Relaxed structures from a DFT study of CCH2CH2CCCH2CHC adsorbed on Ir(211) precovered with 3.7 O per nm²

They can include metastable forms and reference structures, such as a clean host or a free molecule. Learned potentials proposed many of the starting structures, and made any amorphous part.

A slab (C8H7Ir72O4), relaxed in rev-vdW-DF2 with the first 36 atoms held:
91
Lattice="10.5678 0 0 -2.1136 10.3543 0 0 0 25" pbc="T T F"
Ir 9.511 0.863 6
Ir 7.397 2.589 6
Ir 5.284 4.314 6
Ir 3.17 6.04 6
Ir 1.057 7.766 6
Ir -1.057 9.492 6
Ir 3.523 0 6.788
Ir 1.409 1.726 6.788
Ir -0.705 3.451 6.788
Ir 7.75 5.177 6.788
Ir 5.636 6.903 6.788
Ir 3.523 8.629 6.788
Ir 5.988 0.863 7.575
Ir 3.875 2.589 7.575
Ir 1.761 4.314 7.575
Ir -0.352 6.04 7.575
Ir 8.102 7.766 7.575
Ir 5.988 9.492 7.575
Ir 0 0 8.363
Ir 8.454 1.726 8.363
Ir 6.341 3.451 8.363
Ir 4.227 5.177 8.363
Ir 2.114 6.903 8.363
Ir 0 8.629 8.363
Ir 2.466 0.863 9.151
Ir 0.352 2.589 9.151
Ir 8.806 4.314 9.151
Ir 6.693 6.04 9.151
Ir 4.579 7.766 9.151
Ir 2.466 9.492 9.151
Ir 7.045 0 9.938
Ir 4.932 1.726 9.938
Ir 2.818 3.451 9.938
Ir 0.705 5.177 9.938
Ir -1.409 6.903 9.938
Ir 7.045 8.629 9.938
Ir 9.488 0.847 10.723
Ir 7.388 2.561 10.723
Ir 5.27 4.304 10.704
Ir 3.151 6.027 10.695
Ir 1.054 7.761 10.705
Ir -1.067 9.469 10.705
Ir 7.717 5.151 11.434
Ir 1.376 1.683 11.467
Ir 9.85 3.434 11.454
Ir 5.623 6.895 11.469
Ir 3.513 8.63 11.479
Ir 1.398 10.352 11.466
Ir 5.991 0.842 12.318
Ir 3.881 2.584 12.276
Ir 1.774 4.316 12.274
Ir -0.342 6.057 12.269
Ir 8.105 7.771 12.301
Ir 6.003 9.515 12.332
Ir 6.307 3.461 13.092
Ir 4.227 5.198 13.118
Ir 2.168 6.898 13.058
Ir 8.441 10.337 13.063
Ir -0.028 8.596 13.155
Ir 8.462 1.729 13.32
Ir 6.659 5.991 13.749
Ir 8.775 4.364 13.779
Ir 4.595 7.748 13.774
Ir 2.455 0.853 13.851
Ir 0.427 2.588 13.867
Ir 2.478 9.409 13.901
Ir 0.795 5.182 14.536
Ir 2.787 3.474 14.601
Ir 6.986 0.008 14.69
Ir 5.032 1.756 14.651
Ir -1.384 6.834 14.698
Ir 7.095 8.532 14.675
C 0.611 9.485 14.839
C 9.272 2.812 14.919
O 4.002 2.948 15.92
C 1.305 8.984 15.95
C 0.291 6.571 15.99
O 6.161 9.651 15.95
O 6.088 1.015 16.107
C -0.45 5.422 16.137
O 8.247 7.876 16.074
C 9.186 2.955 16.418
H 1.751 9.732 16.619
H 8.192 2.602 16.747
C 1.04 7.667 16.677
H 9.927 2.276 16.873
C 9.403 4.416 16.992
H 2 7.258 17.041
H 8.418 4.842 17.244
H 0.466 7.954 17.581
H -0.609 4.325 17.942

A slab (C8H7Ir72O4), relaxed in rev-vdW-DF2 with the first 36 atoms held:
91
Lattice="10.5678 0 0 -2.1136 10.3543 0 0 0 25" pbc="T T F"
Ir 9.511 0.863 6
Ir 7.397 2.589 6
Ir 5.284 4.314 6
Ir 3.17 6.04 6
Ir 1.057 7.766 6
Ir -1.057 9.492 6
Ir 3.523 0 6.788
Ir 1.409 1.726 6.788
Ir -0.705 3.451 6.788
Ir 7.75 5.177 6.788
Ir 5.636 6.903 6.788
Ir 3.523 8.629 6.788
Ir 5.988 0.863 7.575
Ir 3.875 2.589 7.575
Ir 1.761 4.314 7.575
Ir -0.352 6.04 7.575
Ir 8.102 7.766 7.575
Ir 5.988 9.492 7.575
Ir 0 0 8.363
Ir 8.454 1.726 8.363
Ir 6.341 3.451 8.363
Ir 4.227 5.177 8.363
Ir 2.114 6.903 8.363
Ir 0 8.629 8.363
Ir 2.466 0.863 9.151
Ir 0.352 2.589 9.151
Ir 8.806 4.314 9.151
Ir 6.693 6.04 9.151
Ir 4.579 7.766 9.151
Ir 2.466 9.492 9.151
Ir 7.045 0 9.938
Ir 4.932 1.726 9.938
Ir 2.818 3.451 9.938
Ir 0.705 5.177 9.938
Ir -1.409 6.903 9.938
Ir 7.045 8.629 9.938
Ir 9.484 0.845 10.712
Ir 7.395 2.562 10.729
Ir 5.266 4.297 10.698
Ir 3.151 6.032 10.7
Ir 1.046 7.766 10.704
Ir -1.07 9.476 10.706
Ir 7.715 5.152 11.436
Ir 3.509 0.001 11.465
Ir 1.375 1.692 11.46
Ir 9.859 3.436 11.453
Ir 5.618 6.886 11.472
Ir 3.504 8.628 11.481
Ir 5.991 0.858 12.301
Ir 3.871 2.58 12.289
Ir 1.767 4.314 12.318
Ir -0.336 6.046 12.279
Ir 8.119 7.768 12.296
Ir 6.004 9.528 12.301
Ir 2.155 6.9 13.042
Ir 10.548 0 13.064
Ir 6.314 3.46 13.089
Ir 4.222 5.18 13.09
Ir -0.043 8.603 13.149
Ir 8.47 1.731 13.342
Ir 6.649 5.991 13.75
Ir 2.444 0.877 13.845
Ir 8.779 4.349 13.767
Ir 4.613 7.795 13.788
Ir 0.377 2.575 13.867
Ir 2.454 9.413 13.897
Ir 4.965 1.784 14.649
Ir 0.744 5.269 14.613
Ir 6.951 8.599 14.607
Ir 4.942 10.242 14.634
Ir 2.915 3.403 14.668
Ir 9.164 6.817 14.696
C 0.583 9.503 14.829
C 9.258 2.825 14.958
O 2.129 4.663 15.881
O 8.154 8.081 15.935
O 6.278 0.988 15.953
C 0.159 6.672 16.046
C 1.267 9.025 15.956
O 4.06 2.738 16.088
C -0.583 5.52 16.191
C 8.974 3.066 16.418
H 7.878 3.124 16.529
H 1.705 9.787 16.614
C 1 7.717 16.697
H 9.298 2.194 17.014
H 1.958 7.249 16.99
C 9.632 4.35 17.063
H 0.023 4.055 17.526
H 0.501 8.012 17.642
H 8.967 4.685 17.878

A slab (C8H7Ir72O4), relaxed in rev-vdW-DF2 with the first 36 atoms held:
91
Lattice="10.5678 0 0 -2.1136 10.3543 0 0 0 25" pbc="T T F"
Ir 9.511 0.863 6
Ir 7.397 2.589 6
Ir 5.284 4.314 6
Ir 3.17 6.04 6
Ir 1.057 7.766 6
Ir -1.057 9.492 6
Ir 3.523 0 6.788
Ir 1.409 1.726 6.788
Ir -0.705 3.451 6.788
Ir 7.75 5.177 6.788
Ir 5.636 6.903 6.788
Ir 3.523 8.629 6.788
Ir 5.988 0.863 7.575
Ir 3.875 2.589 7.575
Ir 1.761 4.314 7.575
Ir -0.352 6.04 7.575
Ir 8.102 7.766 7.575
Ir 5.988 9.492 7.575
Ir 0 0 8.363
Ir 8.454 1.726 8.363
Ir 6.341 3.451 8.363
Ir 4.227 5.177 8.363
Ir 2.114 6.903 8.363
Ir 0 8.629 8.363
Ir 2.466 0.863 9.151
Ir 0.352 2.589 9.151
Ir 8.806 4.314 9.151
Ir 6.693 6.04 9.151
Ir 4.579 7.766 9.151
Ir 2.466 9.492 9.151
Ir 7.045 0 9.938
Ir 4.932 1.726 9.938
Ir 2.818 3.451 9.938
Ir 0.705 5.177 9.938
Ir -1.409 6.903 9.938
Ir 7.045 8.629 9.938
Ir 9.492 0.853 10.708
Ir 7.396 2.57 10.714
Ir 5.256 4.306 10.706
Ir 3.161 6.027 10.707
Ir 1.053 7.773 10.695
Ir -1.069 9.48 10.712
Ir 7.703 5.151 11.449
Ir 5.635 6.899 11.44
Ir 1.378 1.684 11.466
Ir 9.858 3.434 11.454
Ir 3.52 8.617 11.508
Ir 1.397 10.352 11.469
Ir 5.997 0.865 12.264
Ir 3.885 2.597 12.282
Ir 1.752 4.312 12.272
Ir -0.336 6.045 12.273
Ir 8.12 7.747 12.304
Ir 5.989 9.52 12.303
Ir 2.117 6.904 13.026
Ir 6.324 3.437 13.073
Ir -0.051 8.601 13.143
Ir 8.424 10.347 13.058
Ir 4.202 5.16 13.15
Ir 8.446 1.724 13.345
Ir 8.788 4.341 13.76
Ir 6.677 5.994 13.797
Ir 2.467 0.901 13.872
Ir 0.333 2.549 13.876
Ir 4.612 7.789 13.852
Ir 2.459 9.397 13.902
Ir 4.907 1.778 14.623
Ir 2.833 3.336 14.594
Ir 0.771 5.233 14.608
Ir 7.004 8.662 14.606
Ir -1.371 6.798 14.705
Ir 4.948 10.252 14.65
C 0.583 9.498 14.82
O 4.928 6.055 14.887
C 9.226 2.822 14.968
O 6.145 1.056 15.897
O 2.218 4.546 15.881
O 8.218 8.11 15.913
C 1.292 9.015 15.934
C 0.206 6.649 16.038
C -0.544 5.501 16.19
C 8.954 3.072 16.429
H 7.86 3.163 16.543
H 1.718 9.779 16.599
C 1.039 7.705 16.682
H 9.258 2.194 17.027
H 2.004 7.252 16.976
C 9.65 4.34 17.066
H 0.035 4.019 17.523
H 0.539 8 17.627
H 9.002 4.692 17.887

A slab (C8H7Ir72O4), relaxed in rev-vdW-DF2 with the first 36 atoms held:
91
Lattice="10.5678 0 0 -2.1136 10.3543 0 0 0 25" pbc="T T F"
Ir 9.511 0.863 6
Ir 7.397 2.589 6
Ir 5.284 4.314 6
Ir 3.17 6.04 6
Ir 1.057 7.766 6
Ir -1.057 9.492 6
Ir 3.523 0 6.788
Ir 1.409 1.726 6.788
Ir -0.705 3.451 6.788
Ir 7.75 5.177 6.788
Ir 5.636 6.903 6.788
Ir 3.523 8.629 6.788
Ir 5.988 0.863 7.575
Ir 3.875 2.589 7.575
Ir 1.761 4.314 7.575
Ir -0.352 6.04 7.575
Ir 8.102 7.766 7.575
Ir 5.988 9.492 7.575
Ir 0 0 8.363
Ir 8.454 1.726 8.363
Ir 6.341 3.451 8.363
Ir 4.227 5.177 8.363
Ir 2.114 6.903 8.363
Ir 0 8.629 8.363
Ir 2.466 0.863 9.151
Ir 0.352 2.589 9.151
Ir 8.806 4.314 9.151
Ir 6.693 6.04 9.151
Ir 4.579 7.766 9.151
Ir 2.466 9.492 9.151
Ir 7.045 0 9.938
Ir 4.932 1.726 9.938
Ir 2.818 3.451 9.938
Ir 0.705 5.177 9.938
Ir -1.409 6.903 9.938
Ir 7.045 8.629 9.938
Ir 9.496 0.854 10.709
Ir 7.381 2.578 10.703
Ir 5.27 4.3 10.726
Ir 3.163 6.014 10.719
Ir 1.043 7.749 10.7
Ir -1.071 9.478 10.711
Ir 5.638 6.909 11.431
Ir 1.401 1.694 11.482
Ir 9.855 3.443 11.456
Ir 7.734 5.171 11.478
Ir 3.514 8.6 11.487
Ir 1.387 10.335 11.516
Ir 5.981 0.885 12.252
Ir 3.896 2.621 12.308
Ir 1.766 4.319 12.283
Ir -0.348 6.044 12.295
Ir 8.109 7.756 12.286
Ir 5.992 9.475 12.276
Ir 10.542 0.024 13.093
Ir 8.452 1.762 13.101
Ir 6.364 3.425 13.134
Ir 2.092 6.931 13.082
Ir -0.013 8.614 13.087
Ir 4.236 5.161 13.178
Ir 2.383 0.815 13.838
Ir 0.289 2.594 13.763
Ir 8.809 4.324 13.771
Ir 6.701 6.023 13.805
Ir 4.587 7.74 13.799
Ir 2.471 9.43 13.846
Ir 7.098 0.013 14.588
Ir 2.724 3.458 14.642
Ir 4.911 1.642 14.691
Ir 0.715 5.217 14.664
Ir 9.149 6.925 14.666
Ir 7.136 8.746 14.719
O 4.96 6.062 14.904
C 3.116 1.801 15.577
C 2.491 10.063 15.793
O 1.976 4.608 16.011
O -0.151 6.315 16.003
C 6.079 9.716 16.005
C 2.422 0.672 16.092
O 8.32 7.978 16.061
C 5.851 0.225 16.169
H 1.418 0.778 16.517
H 0.79 8.947 16.534
C 1.229 9.953 16.621
C 5.68 9.795 17.433
C 6.535 0.353 17.511
H 6.852 1.396 17.66
H 1.436 10.141 17.694
H 5.443 8.768 17.769
H 6.512 10.144 18.068
H 5.876 0.069 18.348

A slab (C8H7Ir72O4), relaxed in rev-vdW-DF2 with the first 36 atoms held:
91
Lattice="10.5678 0 0 -2.1136 10.3543 0 0 0 25" pbc="T T F"
Ir 9.511 0.863 6
Ir 7.397 2.589 6
Ir 5.284 4.314 6
Ir 3.17 6.04 6
Ir 1.057 7.766 6
Ir -1.057 9.492 6
Ir 3.523 0 6.788
Ir 1.409 1.726 6.788
Ir -0.705 3.451 6.788
Ir 7.75 5.177 6.788
Ir 5.636 6.903 6.788
Ir 3.523 8.629 6.788
Ir 5.988 0.863 7.575
Ir 3.875 2.589 7.575
Ir 1.761 4.314 7.575
Ir -0.352 6.04 7.575
Ir 8.102 7.766 7.575
Ir 5.988 9.492 7.575
Ir 0 0 8.363
Ir 8.454 1.726 8.363
Ir 6.341 3.451 8.363
Ir 4.227 5.177 8.363
Ir 2.114 6.903 8.363
Ir 0 8.629 8.363
Ir 2.466 0.863 9.151
Ir 0.352 2.589 9.151
Ir 8.806 4.314 9.151
Ir 6.693 6.04 9.151
Ir 4.579 7.766 9.151
Ir 2.466 9.492 9.151
Ir 7.045 0 9.938
Ir 4.932 1.726 9.938
Ir 2.818 3.451 9.938
Ir 0.705 5.177 9.938
Ir -1.409 6.903 9.938
Ir 7.045 8.629 9.938
Ir 9.48 0.853 10.723
Ir 7.388 2.561 10.714
Ir 5.27 4.295 10.701
Ir 3.152 6.031 10.695
Ir 1.049 7.766 10.708
Ir -1.068 9.471 10.708
Ir 7.715 5.149 11.428
Ir 3.508 0.001 11.464
Ir 1.372 1.687 11.462
Ir 9.854 3.438 11.451
Ir 5.617 6.886 11.47
Ir 3.507 8.627 11.485
Ir 6.006 0.855 12.297
Ir 3.873 2.59 12.274
Ir 1.754 4.302 12.292
Ir -0.332 6.051 12.293
Ir 8.108 7.764 12.304
Ir 6.005 9.5 12.298
Ir 6.326 3.459 13.091
Ir 4.226 5.177 13.104
Ir 2.151 6.907 13.05
Ir 8.428 10.342 13.064
Ir -0.03 8.599 13.153
Ir 8.444 1.75 13.342
Ir 6.647 5.995 13.74
Ir 2.436 0.898 13.845
Ir 8.781 4.356 13.759
Ir 4.585 7.728 13.774
Ir 0.357 2.563 13.868
Ir 2.515 9.467 13.924
Ir 6.968 0.006 14.639
Ir 5.001 1.697 14.598
Ir 0.847 5.229 14.646
Ir 2.845 3.455 14.662
Ir 9.159 6.842 14.724
Ir 7.077 8.536 14.655
C 0.607 9.517 14.813
C 9.254 2.836 14.96
O 6.089 9.737 15.915
O 4.196 2.738 15.953
O 2.123 4.595 16.023
C 0.21 6.673 16.006
C 1.275 9.044 15.952
O 8.194 7.9 16.081
C -0.54 5.525 16.155
C 8.969 3.094 16.418
H 7.873 3.173 16.523
H 1.68 9.811 16.625
C 1.013 7.731 16.682
H 9.281 2.223 17.022
C 9.638 4.381 17.045
H 1.971 7.282 17.005
H 0.013 4.08 17.535
H 0.479 8.016 17.611
H 8.964 4.752 17.836

A slab (Ir72O4), relaxed in rev-vdW-DF2 with the first 36 atoms held:
76
Lattice="10.5678 0 0 -2.1136 10.3543 0 0 0 25" pbc="T T F"
Ir 9.511 0.863 6
Ir 7.397 2.589 6
Ir 5.284 4.314 6
Ir 3.17 6.04 6
Ir 1.057 7.766 6
Ir -1.057 9.492 6
Ir 3.523 0 6.788
Ir 1.409 1.726 6.788
Ir -0.705 3.451 6.788
Ir 7.75 5.177 6.788
Ir 5.636 6.903 6.788
Ir 3.523 8.629 6.788
Ir 5.988 0.863 7.575
Ir 3.875 2.589 7.575
Ir 1.761 4.314 7.575
Ir -0.352 6.04 7.575
Ir 8.102 7.766 7.575
Ir 5.988 9.492 7.575
Ir 0 0 8.363
Ir 8.454 1.726 8.363
Ir 6.341 3.451 8.363
Ir 4.227 5.177 8.363
Ir 2.114 6.903 8.363
Ir 0 8.629 8.363
Ir 2.466 0.863 9.151
Ir 0.352 2.589 9.151
Ir 8.806 4.314 9.151
Ir 6.693 6.04 9.151
Ir 4.579 7.766 9.151
Ir 2.466 9.492 9.151
Ir 7.045 0 9.938
Ir 4.932 1.726 9.938
Ir 2.818 3.451 9.938
Ir 0.705 5.177 9.938
Ir -1.409 6.903 9.938
Ir 7.045 8.629 9.938
Ir 9.493 0.843 10.709
Ir 7.382 2.566 10.709
Ir 5.264 4.295 10.714
Ir 3.145 6.019 10.707
Ir 1.042 7.737 10.707
Ir -1.072 9.468 10.715
Ir 1.395 1.699 11.467
Ir 9.842 3.425 11.469
Ir 7.727 5.158 11.466
Ir 5.618 6.886 11.461
Ir 3.509 8.611 11.453
Ir 1.396 10.333 11.461
Ir 5.987 0.872 12.29
Ir 3.891 2.59 12.291
Ir 1.792 4.315 12.274
Ir -0.358 6.071 12.274
Ir 8.1 7.782 12.29
Ir 5.998 9.492 12.29
Ir 0.008 0.011 13.115
Ir 8.447 1.717 13.103
Ir 6.35 3.461 13.114
Ir 4.23 5.204 13.115
Ir 2.125 6.917 13.133
Ir 0.025 8.637 13.116
Ir 2.453 0.836 13.766
Ir 0.372 2.593 13.779
Ir 8.807 4.335 13.779
Ir 6.669 6.022 13.765
Ir 4.56 7.744 13.761
Ir 2.448 9.468 13.761
Ir 0.645 5.104 14.493
Ir 4.986 1.669 14.635
Ir 2.719 3.462 14.59
Ir -1.382 6.808 14.59
Ir 6.979 8.666 14.637
Ir 4.918 10.338 14.679
O 3.986 2.918 15.845
O 8.399 7.934 15.851
O 6.081 0.989 16.053
O 6.095 9.608 16.052
